Relaxed crystal structures

TbAl2Ge2 (P-3m1), relaxed in r2SCAN+rVV10:
{"group": "P-3m1", "cell": {"a": 4.225, "c": 6.645}, "sites": [["Tb", "1a", 0, 0, 0], ["Al", "2d", "1/3", "2/3", 0.3569], ["Ge", "2d", "1/3", "2/3", 0.7404]]}

Sm2InGe2 (P4/mbm), relaxed in r2SCAN+rVV10:
{"group": "P4/mbm", "cell": {"a": 7.407, "c": 4.277}, "sites": [["Sm", "4g", 0.1792, 0.6792, 0], ["In", "2b", 0, 0, 0.5], ["Ge", "4h", 0.3805, 0.8805, 0.5]]}

Ba3Ge2N2 (P21/m), relaxed in r2SCAN+rVV10:
{"group": "P2_1/m", "cell": {"a": 9.627, "b": 4.016, "c": 10.111, "beta": 113.66}, "sites": [["Ba", "2e", 0.0284, 0.25, 0.1738], ["Ba", "2e", 0.6158, 0.25, 0.8572], ["Ba", "2e", 0.8129, 0.25, 0.4415], ["Ge", "2e", 0.2469, 0.25, 0.8467], ["Ge", "2e", 0.4222, 0.25, 0.4452], ["N", "2e", 0.0702, 0.25, 0.6756], ["N", "2e", 0.181, 0.25, -0.0017]]}

LaCoGe3 (I4mm), relaxed in r2SCAN+rVV10:
{"group": "I4mm", "cell": {"a": 4.326, "c": 9.813}, "sites": [["La", "2a", 0, 0, 0], ["Co", "2a", 0, 0, 0.335], ["Ge", "2a", 0, 0, 0.5679], ["Ge", "4b", 0, 0.5, 0.2421]]}

Ni8Ge2B3 (Pmmn), relaxed in r2SCAN+rVV10:
{"group": "Pmmn", "origin": 2, "cell": {"a": 2.918, "b": 14.488, "c": 6.001}, "sites": [["Ni", "2a", 0.25, 0.25, 0.0751], ["Ni", "2b", 0.25, 0.75, 0.2973], ["Ni", "4e", 0.25, 0.0235, 0.1996], ["Ni", "4e", 0.25, 0.1051, 0.634], ["Ni", "4e", 0.25, 0.6634, 0.6595], ["Ge", "4e", 0.25, 0.6256, 0.0376], ["B", "2a", 0.25, 0.25, 0.4573], ["B", "4e", 0.25, 0.5328, 0.5404]]}

Ni8Ge2B3 (Pmmn), relaxed in r2SCAN:
{"group": "Pmmn", "origin": 2, "cell": {"a": 2.929, "b": 14.52, "c": 6.017}, "sites": [["Ni", "2a", 0.25, 0.25, 0.0754], ["Ni", "2b", 0.25, 0.75, 0.2979], ["Ni", "4e", 0.25, 0.0235, 0.2006], ["Ni", "4e", 0.25, 0.1049, 0.6334], ["Ni", "4e", 0.25, 0.6634, 0.6594], ["Ge", "4e", 0.25, 0.6256, 0.0377], ["B", "2a", 0.25, 0.25, 0.4568], ["B", "4e", 0.25, 0.5327, 0.5402]]}

YNiGe2 (Cmcm), relaxed in r2SCAN+rVV10:
{"group": "Cmcm", "cell": {"a": 4.074, "b": 16.624, "c": 4.111}, "sites": [["Y", "4c", 0, 0.1079, 0.25], ["Ni", "4c", 0, 0.3211, 0.25], ["Ge", "4c", 0, 0.4582, 0.25], ["Ge", "4c", 0, 0.7491, 0.25]]}

Sc6Ni16Ge7 (Fm-3m), relaxed in r2SCAN+rVV10:
{"group": "Fm-3m", "cell": {"a": 11.516}, "sites": [["Sc", "24e", 0.2875, 0, 0], ["Ni", "32f", 0.1199, 0.1199, 0.1199], ["Ni", "32f", 0.3306, 0.3306, 0.3306], ["Ge", "4a", 0, 0, 0], ["Ge", "24d", 0, 0.25, 0.25]]}

LaVGe3 (P63/mmc), relaxed in r2SCAN+rVV10:
{"group": "P6_3/mmc", "cell": {"a": 6.24, "c": 5.777}, "sites": [["La", "2c", "1/3", "2/3", 0.25], ["V", "2a", 0, 0, 0], ["Ge", "6h", 0.8032, 0.6064, 0.25]]}

LaNbGe3 (P63/mmc), relaxed in r2SCAN+rVV10:
{"group": "P6_3/mmc", "cell": {"a": 6.369, "c": 5.862}, "sites": [["La", "2c", "1/3", "2/3", 0.25], ["Nb", "2a", 0, 0, 0], ["Ge", "6h", 0.7993, 0.5986, 0.25]]}

Sc4Co7Ge6 (Im-3m), relaxed in r2SCAN+rVV10:
{"group": "Im-3m", "cell": {"a": 7.78}, "sites": [["Sc", "8c", 0.25, 0.25, 0.25], ["Co", "2a", 0, 0, 0], ["Co", "12d", 0.25, 0, 0.5], ["Ge", "12e", 0.3151, 0, 0]]}

BaAlGeF (P4/nmm), relaxed in r2SCAN+rVV10:
{"group": "P4/nmm", "origin": 2, "cell": {"a": 4.212, "c": 9.814}, "sites": [["Ba", "2c", 0.25, 0.25, 0.3415], ["Al", "2a", 0.75, 0.25, 0], ["Ge", "2c", 0.25, 0.25, 0.8436], ["F", "2b", 0.75, 0.25, 0.5]]}
